Relaxed surfaces of MnB2 (P6/mmm)

Miller indices refer to the conventional cell with roughly a = 3.0 Å, c = 3.0 Å. A slab's termination, or an adsorbate's site, needn't be the most stable one. Unless it was free, the lattice is the bulk crystal's, which may come from another functional.

A (10-11) slab (16 B and 8 Mn atoms), relaxed in RPBE:
24
Lattice="3.018 0 0 0 7.9394 0 0 0 20.8374" pbc="T T F"
B 0 2.337 7.224
B 1.509 6.307 7.224
B 1.509 1.692 7.572
Mn 1.509 3.941 7.58
B 0 5.662 7.572
Mn 0 7.91 7.58
B 1.509 0.576 9.071
B 0 4.546 9.071
Mn 0 2.25 9.481
Mn 1.509 6.22 9.481
B 1.509 3.961 9.766
B 0 7.931 9.766
B 1.509 2.786 11.071
B 0 6.755 11.071
Mn 1.509 0.526 11.356
Mn 0 4.496 11.356
B 0 2.201 11.766
B 1.509 6.17 11.766
B 0 1.085 13.265
Mn 1.509 2.806 13.258
B 1.509 5.055 13.265
Mn 0 6.776 13.258
B 1.509 0.44 13.614
B 0 4.409 13.614

A (10-11) slab with H added as an adsorbate (32 B, 1 H and 16 Mn atoms, net moment 0.7 μB), relaxed in RPBE with the first 24 atoms held:
49
Lattice="6.036 0 0 0 7.9394 0 0 0 20.8374" pbc="T T F"
B 0 2.337 5.974
B 3.018 2.337 5.974
B 1.509 6.307 5.974
B 4.527 6.307 5.974
B 1.509 1.692 6.322
B 4.527 1.692 6.322
Mn 1.509 3.941 6.33
Mn 4.527 3.941 6.33
B 0 5.662 6.322
B 3.018 5.662 6.322
Mn 0 7.91 6.33
Mn 3.018 7.91 6.33
B 1.509 0.576 7.821
B 4.527 0.576 7.821
B 0 4.546 7.821
B 3.018 4.546 7.821
Mn 0 2.25 8.231
Mn 3.018 2.25 8.231
Mn 1.509 6.22 8.231
Mn 4.527 6.22 8.231
B 1.509 3.961 8.516
B 4.527 3.961 8.516
B 0 7.931 8.516
B 3.018 7.931 8.516
B 1.509 2.783 9.815
B 4.527 2.783 9.815
B 0 6.755 9.818
B 3.018 6.764 9.82
Mn 1.5 0.521 10.099
Mn 4.536 0.521 10.099
Mn 3.018 4.496 10.108
Mn 0 4.487 10.183
B 0 2.202 10.522
B 3.018 2.181 10.489
B 1.51 6.174 10.511
B 4.526 6.174 10.511
B 0 1.083 11.99
B 3.018 1.075 12.022
Mn 1.563 2.768 11.984
Mn 4.473 2.768 11.984
B 1.512 5.068 11.961
B 4.524 5.068 11.961
Mn 0 6.785 12.002
Mn 3.018 6.778 12.003
B 1.505 0.431 12.36
B 4.531 0.431 12.36
B 3.018 4.431 12.355
B 0 4.541 12.608
H 0 4.079 13.734

A (10-11) slab (32 B and 16 Mn atoms), relaxed in RPBE with the first 24 atoms held:
48
Lattice="6.036 0 0 0 7.9394 0 0 0 20.8374" pbc="T T F"
B 0 2.337 5.974
B 3.018 2.337 5.974
B 1.509 6.307 5.974
B 4.527 6.307 5.974
B 1.509 1.692 6.322
B 4.527 1.692 6.322
Mn 1.509 3.941 6.33
Mn 4.527 3.941 6.33
B 0 5.662 6.322
B 3.018 5.662 6.322
Mn 0 7.91 6.33
Mn 3.018 7.91 6.33
B 1.509 0.576 7.821
B 4.527 0.576 7.821
B 0 4.546 7.821
B 3.018 4.546 7.821
Mn 0 2.25 8.231
Mn 3.018 2.25 8.231
Mn 1.509 6.22 8.231
Mn 4.527 6.22 8.231
B 1.509 3.961 8.516
B 4.527 3.961 8.516
B 0 7.931 8.516
B 3.018 7.931 8.516
B 1.509 2.785 9.821
B 4.527 2.785 9.821
B 0 6.754 9.821
B 3.018 6.754 9.821
Mn 1.509 0.526 10.106
Mn 4.527 0.526 10.106
Mn 0 4.495 10.106
Mn 3.018 4.495 10.107
B 0 2.199 10.516
B 3.018 2.199 10.516
B 1.509 6.169 10.516
B 4.527 6.169 10.516
B 0 1.082 12.014
B 3.018 1.082 12.015
Mn 1.509 2.804 12.008
Mn 4.527 2.804 12.008
B 1.509 5.052 12.014
B 4.527 5.052 12.014
Mn 0 6.773 12.007
Mn 3.018 6.773 12.006
B 1.509 0.437 12.365
B 4.527 0.437 12.365
B 0 4.407 12.365
B 3.018 4.407 12.365
